Relaxed structures from a DFT study of a free-standing (111) film of 8 cation layers cut from polar orthorhombic (Pca21) ZrO2; polar axis c, with 1 × (OH⁻ added on the positive face and H⁺ added on the negative face) per 46 Å² cell

They can include metastable forms, forms that only their symmetry keeps from distorting, and reference structures, such as a clean host or a free molecule. Many lattices were held, and may come from another functional. Learned potentials proposed many of the starting structures, and made any amorphous part.

A film (2 H, 65 O and 32 Zr atoms), relaxed in r2SCAN+rVV10:
99
Lattice="7.1749 0 0 3.5716 6.3778 0 0 0 38.8" pbc="T T F"
H 5.702 5.347 6.991
O 5.699 4.594 7.594
O 0.739 0.347 8.076
O 8.756 5.734 8.081
O 3.668 2.533 8.25
Zr 3.633 4.905 8.74
Zr 5.272 1.293 8.993
Zr 1.847 1.73 9.014
O 6.915 2.603 9.011
Zr 7.221 4.661 9.112
O 3.37 0.302 9.649
O 9.137 3.753 9.775
O 5.044 4.692 10.111
O 6.373 0.015 10.267
O 4.656 2.06 10.934
O 1.596 1.435 11.031
O 7.267 4.633 11.308
Zr 3.494 0.45 11.799
Zr 5.377 3.703 11.91
Zr 8.863 3.385 11.966
Zr 7.197 0.224 12.084
O 3.356 4.494 12.233
O 6.988 2.295 12.606
O 5.492 5.787 12.775
O 5.167 0.177 12.902
O 2.869 2.009 13.149
O 8.213 4.071 13.929
O 5.184 3.442 14.01
O 7.261 0.276 14.338
Zr 7.053 2.46 14.748
Zr 5.256 5.382 14.941
Zr 8.964 5.72 14.86
Zr 3.591 2.259 15.041
O 3.378 0.129 15.092
O 3.377 4.311 15.582
O 5.459 1.429 15.718
O 1.578 2.175 15.844
O 6.441 4.032 16.128
O 4.637 6.076 16.909
O 8.755 5.469 16.966
O 3.655 2.291 17.3
Zr 3.45 4.482 17.718
Zr 1.786 1.366 17.82
Zr 5.252 1.023 17.902
O 6.95 2.141 18.036
Zr 7.159 4.281 18.006
O 6.95 6.33 18.549
O 9.026 3.45 18.68
O 5.148 4.184 18.813
O 10.012 6.051 19.091
O 1.577 1.112 19.931
O 4.642 1.711 19.872
O 7.223 4.307 20.268
Zr 3.447 0.123 20.683
Zr 5.354 3.381 20.785
Zr 8.821 3.042 20.87
O 3.345 4.159 20.996
Zr 3.552 6.3 20.971
O 6.949 1.969 21.519
O 5.419 5.471 21.645
O 8.717 6.201 21.78
O 2.84 1.691 22.052
O 8.219 3.73 22.841
O 5.145 3.135 22.897
O 3.616 6.322 23.238
Zr 7.018 2.138 23.654
Zr 5.216 5.059 23.826
Zr 8.92 5.407 23.757
Zr 3.55 1.937 23.937
O 6.916 6.176 23.961
O 3.339 3.988 24.485
O 5.412 1.12 24.613
O 1.541 1.828 24.743
O 6.432 3.719 25.008
O 4.629 5.723 25.808
O 8.738 5.177 25.885
O 3.606 1.967 26.2
Zr 3.41 4.163 26.603
Zr 1.748 1.024 26.726
Zr 5.198 0.729 26.847
O 6.918 1.817 26.925
Zr 7.133 3.983 26.884
O 6.898 5.997 27.461
O 1.804 3.144 27.562
O 5.129 3.787 27.676
O 10.046 5.734 28.003
O 1.563 0.853 28.828
O 4.577 1.38 28.791
O 7.199 4.032 29.16
Zr 5.291 3.145 29.621
Zr 1.536 2.683 29.679
Zr 6.976 6.142 29.668
Zr 10.546 6.041 29.909
O 3.262 3.727 29.96
O 6.837 1.809 30.399
O 5.239 5.158 30.417
O 8.688 5.807 30.655
O 2.653 1.316 31.039
H 3.148 1.605 31.809

A film (2 H, 65 O and 32 Zr atoms), relaxed in r2SCAN+rVV10:
99
Lattice="7.1749 0 0 3.5716 6.3778 0 0 0 39" pbc="T T F"
H 8.723 3.779 7.019
O 8.149 3.333 7.652
O 0.974 0.123 8.246
O 8.82 5.858 8.295
O 3.661 2.623 8.466
Zr 1.756 1.774 9.062
Zr 3.49 4.986 9.08
Zr 5.146 1.38 9.247
Zr 7.348 4.591 9.332
O 6.837 2.522 9.443
O 3.384 0.269 9.83
O 9.129 3.794 10.088
O 5.196 4.55 10.08
O 6.409 0.01 10.476
O 1.596 1.441 11.182
O 4.586 2.067 11.182
O 7.287 4.656 11.527
Zr 3.466 0.445 11.969
Zr 5.403 3.726 12.05
Zr 8.883 3.362 12.18
Zr 7.203 0.267 12.3
O 3.401 4.498 12.345
O 6.978 2.318 12.796
O 5.475 5.787 12.94
O 5.165 0.184 13.088
O 2.825 1.999 13.363
O 8.22 4.078 14.13
O 5.176 3.449 14.177
O 7.263 0.29 14.527
Zr 7.044 2.479 14.941
Zr 8.953 5.738 15.041
Zr 5.248 5.38 15.124
Zr 3.584 2.269 15.231
O 3.366 0.134 15.277
O 3.373 4.321 15.764
O 5.452 1.439 15.906
O 1.566 2.191 16.042
O 6.423 4.037 16.314
O 4.627 6.082 17.091
O 8.743 5.475 17.151
O 3.647 2.3 17.485
Zr 3.439 4.49 17.901
Zr 1.775 1.372 18.004
Zr 5.242 1.029 18.087
O 6.938 2.15 18.225
Zr 7.151 4.289 18.194
O 6.94 6.338 18.733
O 9.018 3.457 18.866
O 5.136 4.194 18.998
O 10 6.058 19.273
O 1.565 1.119 20.114
O 4.628 1.72 20.056
O 7.212 4.316 20.45
Zr 3.435 0.131 20.867
Zr 5.342 3.389 20.968
Zr 8.81 3.05 21.053
O 3.333 4.169 21.182
Zr 3.541 6.308 21.152
O 6.936 1.977 21.699
O 5.408 5.477 21.827
O 8.706 6.211 21.961
O 2.826 1.699 22.235
O 8.201 3.74 23.02
O 5.132 3.14 23.078
O 3.604 6.331 23.417
Zr 7.005 2.144 23.833
Zr 8.909 5.416 23.935
Zr 5.204 5.065 24.004
Zr 3.538 1.944 24.119
O 6.903 6.183 24.141
O 3.324 3.996 24.66
O 5.4 1.126 24.792
O 1.528 1.837 24.922
O 6.415 3.725 25.187
O 4.612 5.731 25.984
O 8.724 5.182 26.062
O 3.593 1.975 26.377
Zr 3.396 4.169 26.778
Zr 1.735 1.029 26.903
Zr 5.185 0.735 27.023
O 6.904 1.823 27.103
Zr 7.119 3.989 27.061
O 6.883 6.004 27.634
O 1.791 3.149 27.739
O 5.113 3.795 27.853
O 10.03 5.739 28.18
O 1.547 0.858 29.004
O 4.559 1.388 28.966
O 7.185 4.038 29.334
Zr 5.276 3.151 29.797
Zr 6.962 6.149 29.843
Zr 1.521 2.69 29.853
O 3.247 3.733 30.141
Zr 10.532 6.047 30.084
O 6.822 1.815 30.572
O 5.224 5.164 30.591
O 8.672 5.815 30.83
O 2.635 1.321 31.214
H 3.133 1.614 31.981

A film (2 H, 65 O and 32 Zr atoms), relaxed in r2SCAN+rVV10:
99
Lattice="7.1749 0 0 3.5716 6.3778 0 0 0 38.8" pbc="T T F"
H 5.669 3.836 7.02
O 5.637 4.616 7.583
O 0.666 0.357 8.126
O 8.753 5.711 8.058
O 3.682 2.544 8.205
Zr 3.616 4.891 8.715
O 6.902 2.617 8.937
Zr 5.287 1.264 8.977
Zr 1.845 1.729 8.979
Zr 7.2 4.671 9.082
O 3.361 0.312 9.609
O 9.117 3.743 9.746
O 5.021 4.738 10.108
O 6.299 0.011 10.286
O 4.634 2.079 10.903
O 1.577 1.43 10.996
O 7.255 4.635 11.272
Zr 3.488 0.456 11.769
Zr 8.849 3.383 11.94
Zr 5.36 3.713 11.885
Zr 7.189 0.225 12.069
O 3.339 4.497 12.221
O 6.976 2.299 12.577
O 5.491 5.79 12.758
O 5.147 0.193 12.89
O 2.85 2.008 13.122
O 8.196 4.077 13.9
O 5.171 3.442 13.984
O 7.25 0.279 14.311
Zr 7.042 2.464 14.72
Zr 8.952 5.721 14.837
Zr 5.247 5.384 14.918
Zr 3.581 2.26 15.015
O 3.365 0.134 15.08
O 3.366 4.313 15.556
O 5.451 1.431 15.694
O 1.565 2.18 15.817
O 6.43 4.034 16.101
O 8.745 5.471 16.942
O 4.622 6.079 16.883
O 3.645 2.296 17.272
Zr 3.439 4.484 17.693
Zr 1.776 1.369 17.792
Zr 5.242 1.026 17.874
O 6.94 2.145 18.011
Zr 7.15 4.284 17.981
O 6.94 6.334 18.521
O 9.017 3.452 18.654
O 5.138 4.189 18.787
O 10 6.054 19.064
O 4.631 1.716 19.845
O 1.566 1.115 19.903
O 7.214 4.312 20.242
Zr 3.438 0.126 20.655
Zr 8.812 3.045 20.844
Zr 5.344 3.385 20.759
Zr 3.542 6.305 20.942
O 3.335 4.164 20.97
O 6.939 1.974 21.492
O 5.409 5.475 21.617
O 8.707 6.206 21.753
O 2.83 1.695 22.025
O 8.208 3.735 22.813
O 5.135 3.139 22.87
O 3.606 6.326 23.209
Zr 7.008 2.142 23.625
Zr 8.911 5.413 23.729
Zr 5.207 5.063 23.797
Zr 3.541 1.941 23.91
O 6.906 6.18 23.933
O 3.329 3.992 24.456
O 5.403 1.124 24.585
O 1.531 1.832 24.715
O 6.422 3.724 24.979
O 4.619 5.728 25.779
O 8.728 5.181 25.857
O 3.597 1.972 26.172
Zr 3.4 4.167 26.574
Zr 1.738 1.028 26.697
Zr 5.189 0.733 26.82
O 6.908 1.821 26.896
Zr 7.123 3.987 26.855
O 6.888 6.001 27.432
O 1.794 3.148 27.534
O 5.119 3.791 27.648
O 10.037 5.738 27.975
O 1.553 0.858 28.8
O 4.567 1.385 28.763
O 7.189 4.036 29.132
Zr 5.281 3.149 29.593
Zr 6.966 6.146 29.64
Zr 1.526 2.688 29.651
O 3.253 3.732 29.933
Zr 10.537 6.046 29.88
O 6.827 1.813 30.371
O 5.229 5.162 30.389
O 8.678 5.811 30.625
O 2.642 1.32 31.012
H 3.139 1.61 31.78
